Relaxed structures: In0.8125Al0.125Ga0.0625As0.5625Sb0.4375/In0.8125Al0.125Ga0.0625Sb on In0.3125Ga0.6875Sb(001)

Each layer is strained to the substrate's lattice, and an alloy is one quasirandom cell.

Bulk In0.8125Al0.125Ga0.0625As0.5625Sb0.4375, strained in its (001) plane (2 Al, 9 As, 1 Ga, 13 In and 7 Sb atoms), relaxed in r2SCAN+rVV10:
32
Lattice="8.8247 0 0 0 8.8247 0 0 0 12.2976" pbc="T T T"
In 4.434 8.807 0.542
In 8.814 0.1 0.642
Ga 0.094 4.317 0.738
In 4.329 4.396 0.662
As 2.125 4.345 2.164
Sb 6.701 4.355 2.199
Sb 2.226 0.039 2.276
Sb 6.605 0.073 2.311
In 2.155 6.471 3.71
In 6.664 6.59 3.838
In 2.178 2.337 3.929
In 6.636 2.263 4.053
As 4.38 2.262 5.443
Sb 4.369 6.591 5.396
Sb 0.041 6.504 5.524
As 0.021 2.345 5.56
In 0.085 0.087 6.976
In 4.327 0.1 6.952
In 4.422 4.343 7.043
Al 8.82 4.332 7.077
As 2.119 4.37 8.398
As 2.211 0.047 8.52
As 6.702 4.457 8.471
Sb 6.614 8.766 8.591
In 2.251 6.581 9.876
In 2.18 2.254 9.986
Al 6.552 6.45 9.966
In 6.652 2.34 10.076
As 4.388 2.239 11.44
As 4.478 6.548 11.36
As 0.036 2.341 11.549
Sb 8.764 6.496 11.493

Bulk In0.8125Al0.125Ga0.0625Sb, strained in its (001) plane (2 Al, 1 Ga, 13 In and 16 Sb atoms), relaxed in r2SCAN+rVV10:
32
Lattice="8.8247 0 0 0 8.8247 0 0 0 13.3486" pbc="T T T"
Al 4.45 4.449 0.83
In 8.793 4.447 0.834
In 4.448 8.793 0.828
In 8.785 8.786 0.831
Sb 2.294 4.43 2.394
Sb 6.535 4.499 2.5
Sb 2.203 8.818 2.477
Sb 6.617 8.739 2.583
In 2.219 2.233 4.147
In 6.608 2.228 4.146
Al 6.606 6.598 4.146
In 2.216 6.6 4.15
Sb 8.736 6.606 5.74
Sb 8.815 2.215 5.846
Sb 4.5 6.617 5.757
Sb 4.424 2.208 5.865
In 4.449 4.45 7.512
In 8.787 4.449 7.512
In 4.448 8.786 7.513
In 8.785 8.786 7.513
Sb 2.208 4.422 9.155
Sb 2.214 8.817 9.174
Sb 6.617 4.503 9.268
Sb 6.605 8.726 9.287
In 2.231 2.219 10.87
In 6.599 2.214 10.869
In 2.226 6.608 10.869
Ga 6.598 6.601 10.872
Sb 8.732 6.616 12.426
Sb 8.818 2.203 12.536
Sb 4.504 6.537 12.508
Sb 4.426 2.293 12.619

A superlattice of the two layers (6 Al, 12 As, 3 Ga, 39 In and 36 Sb atoms), relaxed in r2SCAN:
96
Lattice="8.8247 0 0 0 8.8247 0 0 0 38.4693" pbc="T T T"
In 8.822 0.027 0.599
In 4.42 0.016 0.724
Ga 0.078 4.395 0.733
In 4.321 4.395 0.757
As 2.09 4.371 2.203
Sb 6.715 4.373 2.242
Sb 2.161 0.046 2.347
Sb 6.668 0.079 2.36
In 2.138 6.477 3.771
In 6.669 6.601 3.89
In 2.138 2.358 3.971
In 6.664 2.275 4.089
As 4.378 2.272 5.445
Sb 4.367 6.599 5.43
As 0.016 2.358 5.623
Sb 0.033 6.505 5.583
In 0.084 0.093 7.017
In 4.329 0.116 6.972
In 4.423 4.343 7.066
Al 8.817 4.339 7.126
As 2.119 4.371 8.425
As 2.216 0.051 8.541
As 6.702 4.456 8.502
Sb 6.611 8.768 8.619
In 2.244 6.584 9.892
In 2.173 2.253 10.005
Al 6.557 6.449 9.987
In 6.66 2.341 10.101
As 4.386 2.25 11.437
As 4.476 6.536 11.352
Sb 8.766 6.504 11.524
As 0.039 2.326 11.583
In 4.439 8.802 12.787
In 8.813 0.096 13.004
In 4.325 4.398 12.963
Ga 0.112 4.313 13.051
As 2.14 4.345 14.488
Sb 6.699 4.354 14.482
Sb 2.282 0.028 14.563
Sb 6.551 0.062 14.606
In 2.207 6.482 16.023
In 6.608 6.577 16.125
In 2.233 2.308 16.223
In 6.579 2.264 16.323
As 0.009 2.226 17.723
Sb 0.028 6.598 17.735
As 4.393 2.326 17.836
Sb 4.378 6.478 17.784
In 0.013 0.098 19.279
In 4.395 0.068 19.259
Al 4.415 4.3 19.323
In 8.812 4.315 19.33
Sb 2.29 4.348 20.905
Sb 6.526 4.446 20.946
Sb 2.208 0.057 20.974
Sb 6.613 8.765 20.968
Al 6.605 6.602 22.523
In 6.604 2.2 22.606
In 2.212 6.595 22.552
In 2.223 2.226 22.709
Sb 8.727 6.606 24.14
Sb 4.505 6.616 24.151
Sb 8.787 2.207 24.329
Sb 4.454 2.199 24.356
In 4.456 4.474 25.942
In 8.781 4.469 25.945
In 4.452 8.754 25.946
In 8.78 8.761 25.946
Sb 2.211 4.431 27.583
Sb 2.214 8.81 27.593
Sb 6.614 4.515 27.7
Sb 6.606 8.715 27.712
In 2.24 2.214 29.288
In 6.598 2.21 29.277
In 2.232 6.617 29.296
Ga 6.6 6.607 29.295
Sb 8.73 6.622 30.83
Sb 8.817 2.197 30.944
Sb 4.515 6.56 30.922
Sb 4.437 2.275 31.042
Al 4.463 4.461 32.552
In 8.789 4.452 32.567
In 4.477 8.787 32.633
In 8.763 8.779 32.587
Sb 2.304 4.472 34.087
Sb 6.533 4.522 34.226
Sb 2.186 8.792 34.216
Sb 6.646 8.732 34.408
In 2.209 2.26 35.781
In 6.62 2.281 35.893
In 2.208 6.588 35.906
Al 6.624 6.556 35.947
Sb 4.374 2.217 37.513
Sb 0.042 2.35 37.537
Sb 4.483 6.606 37.521
Sb 8.767 6.486 37.553
